Relaxed structures: Cmc21 Ag5SbS4(010) on R-3m Bi2Te2Se(0001)

1 cell of Ag5SbS4(010) on 4 of Bi2Te2Se(0001), with [100] along [10-10]; the film is strained by +0.4% and −4.2% in the plane and +2.8% along its normal. The learned potential PET-MAD placed the film on the substrate, for up to three pairs of terminations. DFT then relaxed up to 6 Å on each side of the interface, with the rest of the substrate held and the rest of the film rigid, and the same atoms of each slab alone.

The interface (40 Ag, 24 Bi, 32 S, 8 Sb, 12 Se and 24 Te atoms), relaxed in r2SCAN+rVV10:
140
Lattice="0 7.4588 0 -8.6126 0 0 0 0 69.12" pbc="T T F"
Te -8.604 0.005 6.792
Te -4.298 0.005 6.792
Te -6.451 3.734 6.792
Te -2.145 3.734 6.792
Bi -6.453 1.248 8.547
Bi -2.147 1.248 8.547
Bi -8.606 4.977 8.547
Bi -4.3 4.977 8.547
Se -8.608 2.49 10.398
Se -4.302 2.49 10.398
Se -6.455 6.219 10.398
Se -2.148 6.219 10.398
Bi -4.306 0 12.234
Bi 0 0 12.234
Bi -6.46 3.729 12.234
Bi -2.153 3.729 12.234
Te -6.46 1.243 13.993
Te -2.153 1.243 13.993
Te -4.306 4.973 13.993
Te 0 4.973 13.993
Te -4.306 2.486 17.097
Te 0 2.486 17.097
Te -6.46 6.216 17.097
Te -2.153 6.216 17.097
Bi -4.306 0 18.856
Bi 0 0 18.856
Bi -6.46 3.729 18.856
Bi -2.153 3.729 18.856
Se -6.46 1.243 20.703
Se -2.153 1.243 20.703
Se -4.306 4.973 20.703
Se 0 4.973 20.703
Bi -4.306 2.486 22.549
Bi 0 2.486 22.549
Bi -6.46 6.216 22.549
Bi -2.153 6.216 22.549
Te -4.306 0 24.308
Te 0 0 24.308
Te -6.46 3.729 24.308
Te -2.153 3.729 24.308
Te -6.46 1.243 27.412
Te -2.153 1.243 27.412
Te -4.306 4.973 27.412
Te 0 4.973 27.412
Bi -4.306 2.486 29.171
Bi 0 2.486 29.171
Bi -6.46 6.216 29.171
Bi -2.153 6.216 29.171
Se -2.141 3.704 31.009
Se -6.455 3.752 31.011
Se -4.315 7.448 31.022
Se -8.604 7.458 31.024
Bi -0.006 4.972 32.842
Bi -6.444 1.218 32.859
Bi -2.183 1.23 32.892
Bi -4.293 4.942 32.864
Te -0.021 2.474 34.583
Te -6.437 6.202 34.551
Te -4.306 2.472 34.661
Te -2.148 6.198 34.657
S -6.689 0.677 37.343
S -6.697 4.218 37.305
Sb -8.102 2.448 38.132
Ag -7.485 6.164 38.596
Ag -4.676 1.069 38.677
Ag -4.686 3.851 38.652
Ag -1.854 0.244 39.821
Ag -1.923 4.747 39.852
S -4.283 6.189 39.911
S -2.957 2.468 39.967
S -7.21 2.466 40.518
S -0.107 6.198 40.691
Ag -6.086 4.751 41.024
Ag -6.076 0.176 41.052
Ag -0.196 1.083 41.989
Ag -0.211 3.855 41.969
Ag -3.586 6.209 42.298
Sb -3.802 2.457 42.385
S -2.335 0.715 43.267
S -2.352 4.222 43.257
S -6.654 0.49 43.631
S -6.647 4.442 43.619
Sb -8.136 6.186 44.459
Ag -7.644 2.484 44.802
Ag -4.607 0.085 45.023
Ag -4.575 4.759 45.019
Ag -1.849 1.024 45.805
Ag -1.8 3.917 45.796
S -4.451 2.436 46.241
S -2.938 6.187 46.436
S -7.244 6.182 46.782
S -0.142 2.442 46.975
Ag -6.16 1.021 47.41
Ag -6.102 3.912 47.426
Ag -0.305 0.095 48.19
Ag -0.269 4.768 48.197
Ag -3.342 2.489 48.414
Sb -3.827 6.184 48.757
S -2.352 0.492 49.587
S -2.335 4.444 49.598
S -6.647 0.713 49.949
S -6.654 4.219 49.961
Sb -8.136 2.457 50.79
Ag -7.644 6.213 51.132
Ag -4.575 1.029 51.349
Ag -4.607 3.814 51.353
Ag -1.8 0.187 52.126
Ag -1.849 4.753 52.136
S -4.451 6.165 52.571
S -2.938 2.458 52.766
S -7.244 2.452 53.112
S -0.142 6.171 53.305
Ag -6.16 4.75 53.741
Ag -6.102 0.182 53.757
Ag -0.269 1.039 54.527
Ag -0.305 3.824 54.52
Ag -3.342 6.218 54.745
Sb -3.827 2.455 55.088
S -2.335 0.715 55.928
S -2.352 4.222 55.918
S -6.654 0.49 56.292
S -6.647 4.442 56.28
Sb -8.13 6.186 57.146
Ag -7.851 2.476 57.287
Ag -4.518 0.121 57.59
Ag -4.503 4.792 57.566
Ag -1.797 3.907 58.444
Ag -1.829 1.013 58.485
S -4.427 2.462 58.926
S -2.954 6.186 59.104
S -0.057 2.453 59.622
S -7.33 6.194 59.578
Ag -6.29 1.013 59.656
Ag -6.227 3.969 59.677
Ag -0.452 4.767 60.847
Ag -0.457 0.115 60.866
Ag -3.188 2.458 61.025
Sb -3.748 6.184 61.537
S -2.37 0.508 62.349
S -2.36 4.409 62.349

The strained slab of Cmc21 Ag5SbS4(010) alone (40 Ag, 32 S and 8 Sb atoms), relaxed in r2SCAN+rVV10:
80
Lattice="0 7.4588 0 -8.6126 0 0 0 0 38.4" pbc="T T F"
S -6.637 4.243 6.647
S -6.616 0.661 6.653
Sb -8.009 2.445 7.44
Ag -7.424 6.184 7.98
Ag -4.695 1.061 8.116
Ag -4.71 3.847 8.102
Ag -1.885 0.231 9.288
Ag -1.942 4.743 9.318
S -2.972 2.464 9.411
S -4.295 6.186 9.37
S -7.217 2.457 9.874
S -0.085 6.193 10.06
Ag -6.081 0.184 10.479
Ag -6.101 4.739 10.451
Ag -0.169 1.072 11.39
Ag -0.183 3.853 11.372
Ag -3.561 6.209 11.741
Sb -3.783 2.457 11.828
S -2.303 0.714 12.693
S -2.32 4.221 12.682
S -6.615 4.442 13.044
S -6.622 0.489 13.056
Sb -8.104 6.186 13.885
Ag -7.612 2.483 14.227
Ag -4.575 0.085 14.448
Ag -4.543 4.758 14.444
Ag -1.817 1.024 15.231
Ag -1.768 3.916 15.221
S -4.419 2.435 15.666
S -2.907 6.186 15.861
S -7.212 6.181 16.207
S -0.111 2.441 16.4
Ag -6.129 1.02 16.835
Ag -6.07 3.911 16.852
Ag -0.274 0.094 17.615
Ag -0.237 4.768 17.622
Ag -3.31 2.488 17.839
Sb -3.796 6.184 18.182
S -2.32 0.492 19.013
S -2.303 4.444 19.023
S -6.615 0.713 19.375
S -6.622 4.219 19.387
Sb -8.104 2.456 20.215
Ag -7.612 6.213 20.558
Ag -4.543 1.029 20.774
Ag -4.575 3.814 20.779
Ag -1.768 0.187 21.551
Ag -1.817 4.753 21.561
S -4.419 6.165 21.997
S -2.907 2.457 22.191
S -7.212 2.452 22.537
S -0.111 6.171 22.731
Ag -6.07 0.182 23.182
Ag -6.129 4.75 23.166
Ag -0.274 3.824 23.945
Ag -0.237 1.039 23.953
Ag -3.31 6.218 24.17
Sb -3.796 2.454 24.513
S -2.32 4.221 25.343
S -2.303 0.714 25.354
S -6.622 0.489 25.717
S -6.615 4.442 25.705
Sb -8.098 6.186 26.571
Ag -7.82 2.475 26.712
Ag -4.487 0.12 27.015
Ag -4.471 4.791 26.991
Ag -1.797 1.012 27.91
Ag -1.766 3.907 27.869
S -4.395 2.462 28.351
S -2.923 6.186 28.529
S -0.025 2.453 29.048
S -7.298 6.193 29.003
Ag -6.258 1.012 29.081
Ag -6.195 3.969 29.102
Ag -0.425 0.115 30.292
Ag -0.421 4.766 30.272
Ag -3.156 2.457 30.45
Sb -3.716 6.184 30.962
S -2.338 0.507 31.774
S -2.328 4.409 31.774
